Computed properties of Mn2Pt10AsP (I4/mmm)

Mn2Pt10AsP was built from MnPt5P (P4/mmm; itself a constructed crystal) by replacing 50% of the P by As in an ordered pattern.

VASP relaxed the cell in PBEsol, with PBE PAW potentials (P, Mn_pv, As, Pt), a 500 eV cutoff, Gaussian smearing of 0.1 eV. That geometry also served for the hybrid HSE06 (our DFT code).

Computing times, on virtual CPUs of a shared AMD EPYC server
Method | k-points | One run
PBEsol (VASP) | 6×6×6 | not given
r2SCAN (our DFT code) | 6×6×6 | 72 s on 2 CPUs
HSE06 (our DFT code) | 6×6×6 | 92 s on 16 CPUs
HISS (our DFT code) | 6×6×6 | 88 s on 16 CPUs
PBEsol+DMFT (w2dynamics) | 6×6×6 | not given
One run is the wall time to compute the 14-atom cell from scratch, at fixed geometry with those k-points, plus any analysis of its bands, orbitals and charges, which differs between methods. DMFT's k-points and times are for primitive cells, which can have fewer atoms, and one run covers its bands and all the iterations of its loop.

The formation energy's elemental references include antiferromagnetic fcc Mn and orthorhombic P. The anisotropy is the energy with the spins across an axis, as a mean over such directions, less that with them along it. Here that axis is the crystal's main axis of symmetry. It is the spin-orbit part alone, with no dipolar or shape energy, for a perfectly ordered crystal at 0 K, from the magnetic force theorem on a finer k-mesh than the one listed (in the first method, 12×12×12). In tests on 17 metals, PBEsol gave the measured sign for 16, but came within a factor of two for only 10. HSE06 tends to make a metal's bands too wide and its moments too large, so a GGA is often nearer to measurement. Bulk Mn2Pt10AsP was computed with parallel spins. At its relaxed geometry under PBEsol, one antiparallel start ends about 95 meV per magnetic atom higher, and no other order was tried.

The crystal is tetragonal (I4/mmm). Its primitive cell in extended XYZ format, in Å:
14
Lattice="-3.9171 3.9171 0 -3.9171 -3.9171 0 3.9171 0 6.9102" pbc="T T T"
As -1.959 -1.959 3.455
P -1.959 1.959 3.455
Mn 0 0 0
Mn -3.917 0 0
Pt -1.959 -1.959 0.024
Pt -1.959 -1.959 6.886
Pt -3.945 -1.959 1.955
Pt -3.89 1.959 1.955
Pt -0.028 1.959 4.955
Pt 0.028 -1.959 4.955
Pt -5.876 -0.028 1.955
Pt -1.959 0.028 1.955
Pt 1.959 -0.028 4.955
Pt -1.959 0.028 4.955

Formation energy (eV/atom): PBEsol gives −0.343
Spin moment per atom (μB): PBEsol gives 0.64, HSE06 gives 0.70
Volume per atom (Å³): PBEsol gives 15.15
Magnetocrystalline anisotropy (positive for an easy axis), in meV/atom: PBEsol gives −0.218

It has no band gap in PBEsol, and the states at the Fermi level are mainly Pt d. It has none in HSE06 or HISS either. In our DFT code, PBEsol gives a magnetocrystalline anisotropy (positive for an easy axis) of −0.261 meV/atom. r2SCAN in our DFT code disagrees on the formation energy, giving −0.488 eV/atom. Dynamical mean-field theory (PBEsol+DMFT in w2dynamics; U = 6 eV and J = 0.76 eV on Mn d; a static U of 2 eV on As p and 2 eV on P p) describes the paramagnet at 600 K. Such results depend on U and J, and some true Mott insulators stay metals. The paramagnet is a metal whose carriers scatter off the localised d electrons of Mn, so no mass enhancement is given. It has unscreened d moments of up to 4.1 μB.

At 0 K, PBEsol in our DFT code finds no imaginary vibration at the zone centre. Its PBEsol energy of mixing from MnPt5P and MnPt5As in the P4/mmm structure is +7 meV/atom.